Relaxed structures: P63mc PbI2(0001) [4H polytype] on P63/mmc InSe(0001)

7 cells of PbI2(0001) on 9 of InSe(0001), with [41-50] along [11-20]; the film is strained by −0.1% and −0.1% in the plane and +0.2% along its normal. The learned potential PET-MAD placed the film on the substrate, for up to three pairs of terminations. DFT then relaxed up to 6 Å on each side of the interface, with the rest of the substrate held and the rest of the film rigid, and the same atoms of each slab alone.

The interface (56 I, 54 In, 28 Pb and 54 Se atoms), relaxed in r2SCAN+rVV10:
192
Lattice="12.0769 0 0 -6.0385 10.4589 0 0 0 64" pbc="T T F"
Se 0.006 2.33 6.605
Se 4.032 2.33 6.605
Se 8.058 2.33 6.605
Se -2.006 5.816 6.605
Se 2.019 5.816 6.605
Se 6.045 5.816 6.605
Se -4.019 9.303 6.605
Se 0.006 9.303 6.605
Se 4.032 9.303 6.605
In 2.019 1.17 7.874
In 6.044 1.17 7.874
In 10.07 1.17 7.874
In 0.006 4.656 7.874
In 4.031 4.656 7.874
In 8.057 4.656 7.874
In -2.007 8.142 7.874
In 2.019 8.142 7.874
In 6.044 8.142 7.874
In 2.013 1.162 10.672
In 6.038 1.162 10.672
In 10.064 1.162 10.672
In 0 4.648 10.672
In 4.026 4.648 10.672
In 8.051 4.648 10.672
In -2.013 8.135 10.672
In 2.013 8.135 10.672
In 6.038 8.135 10.672
Se 0 2.324 11.94
Se 4.026 2.324 11.94
Se 8.051 2.324 11.94
Se -2.013 5.811 11.94
Se 2.013 5.811 11.94
Se 6.038 5.811 11.94
Se -4.026 9.297 11.94
Se 0 9.297 11.94
Se 4.026 9.297 11.94
Se 2.013 1.162 15.069
Se 6.038 1.162 15.069
Se 10.064 1.162 15.069
Se 0 4.648 15.069
Se 4.026 4.648 15.069
Se 8.051 4.648 15.069
Se -2.013 8.135 15.069
Se 2.013 8.135 15.069
Se 6.038 8.135 15.069
In 0 2.324 16.336
In 4.026 2.324 16.336
In 8.051 2.324 16.336
In -2.013 5.811 16.336
In 2.013 5.811 16.336
In 6.038 5.811 16.336
In -4.026 9.297 16.336
In 0 9.297 16.336
In 4.026 9.297 16.336
In 0 2.324 19.127
In 4.026 2.324 19.127
In 8.051 2.324 19.127
In -2.013 5.811 19.127
In 2.013 5.811 19.127
In 6.038 5.811 19.127
In -4.026 9.297 19.127
In 0 9.297 19.127
In 4.026 9.297 19.127
Se 2.013 1.162 20.395
Se 6.038 1.162 20.395
Se 10.064 1.162 20.395
Se 0 4.648 20.395
Se 4.026 4.648 20.395
Se 8.051 4.648 20.395
Se -2.013 8.135 20.395
Se 2.013 8.135 20.395
Se 6.038 8.135 20.395
Se 0 2.324 23.524
Se 4.026 2.324 23.524
Se 8.051 2.324 23.524
Se -2.013 5.811 23.524
Se 2.013 5.811 23.524
Se 6.038 5.811 23.524
Se -4.026 9.297 23.524
Se 0 9.297 23.524
Se 4.026 9.297 23.524
In 2.013 1.166 24.788
In 6.04 1.164 24.792
In 10.065 1.163 24.805
In 0.001 4.647 24.795
In 4.024 4.649 24.796
In 8.047 4.646 24.795
In -2.014 8.135 24.772
In 2.015 8.133 24.794
In 6.035 8.135 24.791
In -2.015 8.121 27.545
In 6.054 1.143 27.585
In 2.018 1.19 27.578
In 10.065 1.159 27.613
In -0.014 4.641 27.593
In 4.02 4.64 27.598
In 8.014 4.624 27.59
In 2.036 8.107 27.591
In 6.029 8.139 27.581
Se -2.049 5.809 28.829
Se -4.011 9.31 28.804
Se 0.001 9.258 28.822
Se 0.007 2.328 28.881
Se 4.05 2.31 28.858
Se 8.044 2.309 28.89
Se 2 5.788 28.875
Se 6.023 5.825 28.866
Se 4.029 9.292 28.882
I 2.489 2.777 32.344
I 6.871 4.26 32.349
I 3.391 7.276 32.335
I 10.275 1.274 32.35
I -0.878 5.774 32.391
I -4.392 8.717 32.428
I -0.076 10.309 32.402
Pb -0.062 3.265 34.245
Pb 4.253 4.773 34.205
Pb 3.376 0.304 34.272
Pb 7.712 1.8 34.262
Pb -3.496 6.246 34.274
Pb 0.814 7.777 34.255
Pb 5.094 9.251 34.254
I 0.784 0.781 36.141
I 5.103 2.305 36.123
I 1.679 5.273 36.106
I 5.967 6.747 36.116
I -1.781 8.269 36.134
I 9.444 3.772 36.16
I 2.525 9.763 36.151
I 10.296 1.288 39.451
I 2.532 2.783 39.451
I 6.846 4.277 39.451
I -0.918 5.771 39.451
I 3.395 7.265 39.451
I -4.369 8.759 39.451
I -0.056 10.253 39.451
Pb 0.807 0.79 41.336
Pb 5.12 2.285 41.336
Pb 9.434 3.779 41.336
Pb 1.67 5.273 41.336
Pb 5.983 6.767 41.336
Pb -1.781 8.261 41.336
Pb 2.532 9.755 41.336
I 3.395 0.292 43.222
I 7.708 1.786 43.222
I -0.056 3.281 43.222
I 4.258 4.775 43.222
I -3.506 6.269 43.222
I 0.807 7.763 43.222
I 5.12 9.257 43.222
I 10.296 1.288 46.526
I 2.532 2.783 46.526
I 6.846 4.277 46.526
I -0.918 5.771 46.526
I 3.395 7.265 46.526
I -4.369 8.759 46.526
I -0.056 10.253 46.526
Pb 3.395 0.292 48.411
Pb 7.708 1.786 48.411
Pb -0.056 3.281 48.411
Pb 4.258 4.775 48.411
Pb -3.506 6.269 48.411
Pb 0.807 7.763 48.411
Pb 5.12 9.257 48.411
I 0.807 0.79 50.297
I 5.12 2.285 50.297
I 9.434 3.779 50.297
I 1.67 5.273 50.297
I 5.983 6.767 50.297
I -1.781 8.261 50.297
I 2.532 9.755 50.297
I 10.302 1.288 53.627
I 2.538 2.782 53.627
I 6.851 4.276 53.627
I -0.913 5.77 53.627
I 3.401 7.265 53.627
I -4.363 8.759 53.627
I -0.05 10.253 53.627
Pb 0.812 0.792 55.507
Pb 5.125 2.286 55.507
Pb 9.439 3.78 55.507
Pb 1.675 5.274 55.507
Pb 5.988 6.768 55.507
Pb -1.776 8.262 55.507
Pb 2.538 9.757 55.507
I 3.399 0.292 57.395
I 7.713 1.786 57.395
I -0.051 3.28 57.395
I 4.262 4.774 57.395
I -3.502 6.268 57.395
I 0.811 7.763 57.395
I 5.125 9.257 57.395

The strained slab of P63mc PbI2(0001) [4H polytype] alone (56 I and 28 Pb atoms), relaxed in r2SCAN+rVV10:
84
Lattice="12.0769 0 0 -6.0385 10.4589 0 0 0 38.4" pbc="T T F"
I 10.299 1.283 6.675
I 2.538 2.779 6.675
I 6.847 4.274 6.674
I -0.916 5.765 6.674
I 3.397 7.259 6.674
I -4.366 8.755 6.676
I -0.052 10.247 6.675
Pb 3.399 0.287 8.563
Pb 7.71 1.782 8.563
Pb -0.052 3.276 8.564
Pb 4.261 4.772 8.565
Pb -3.502 6.265 8.563
Pb 0.81 7.759 8.563
Pb 5.124 9.251 8.563
I 0.809 0.787 10.447
I 5.121 2.282 10.448
I 9.434 3.775 10.445
I 1.671 5.271 10.448
I 5.985 6.762 10.448
I -1.78 8.257 10.449
I 2.534 9.752 10.445
I 10.296 1.288 13.782
I 2.532 2.783 13.782
I 6.846 4.277 13.782
I -0.918 5.771 13.782
I 3.395 7.265 13.782
I -4.369 8.759 13.782
I -0.056 10.253 13.782
Pb 0.807 0.79 15.666
Pb 5.12 2.285 15.666
Pb 9.434 3.779 15.666
Pb 1.67 5.273 15.666
Pb 5.983 6.767 15.666
Pb -1.781 8.261 15.666
Pb 2.532 9.755 15.666
I 3.395 0.292 17.552
I 7.708 1.786 17.552
I -0.056 3.281 17.552
I 4.258 4.775 17.552
I -3.506 6.269 17.552
I 0.807 7.763 17.552
I 5.12 9.257 17.552
I 10.296 1.288 20.857
I 2.532 2.783 20.857
I 6.846 4.277 20.857
I -0.918 5.771 20.857
I 3.395 7.265 20.857
I -4.369 8.759 20.857
I -0.056 10.253 20.857
Pb 3.395 0.292 22.741
Pb 7.708 1.786 22.741
Pb -0.056 3.281 22.741
Pb 4.258 4.775 22.741
Pb -3.506 6.269 22.741
Pb 0.807 7.763 22.741
Pb 5.12 9.257 22.741
I 0.807 0.79 24.627
I 5.12 2.285 24.627
I 9.434 3.779 24.627
I 1.67 5.273 24.627
I 5.983 6.767 24.627
I -1.781 8.261 24.627
I 2.532 9.755 24.627
I 10.302 1.288 27.958
I 2.538 2.782 27.958
I 6.851 4.276 27.958
I -0.913 5.77 27.958
I 3.401 7.265 27.958
I -4.363 8.759 27.958
I -0.05 10.253 27.958
Pb 0.812 0.792 29.838
Pb 5.125 2.286 29.838
Pb 9.439 3.78 29.838
Pb 1.675 5.274 29.838
Pb 5.988 6.768 29.838
Pb -1.776 8.262 29.838
Pb 2.538 9.757 29.838
I 3.399 0.292 31.726
I 7.713 1.786 31.726
I -0.051 3.28 31.726
I 4.262 4.774 31.726
I -3.502 6.268 31.726
I 0.811 7.763 31.726
I 5.125 9.257 31.726
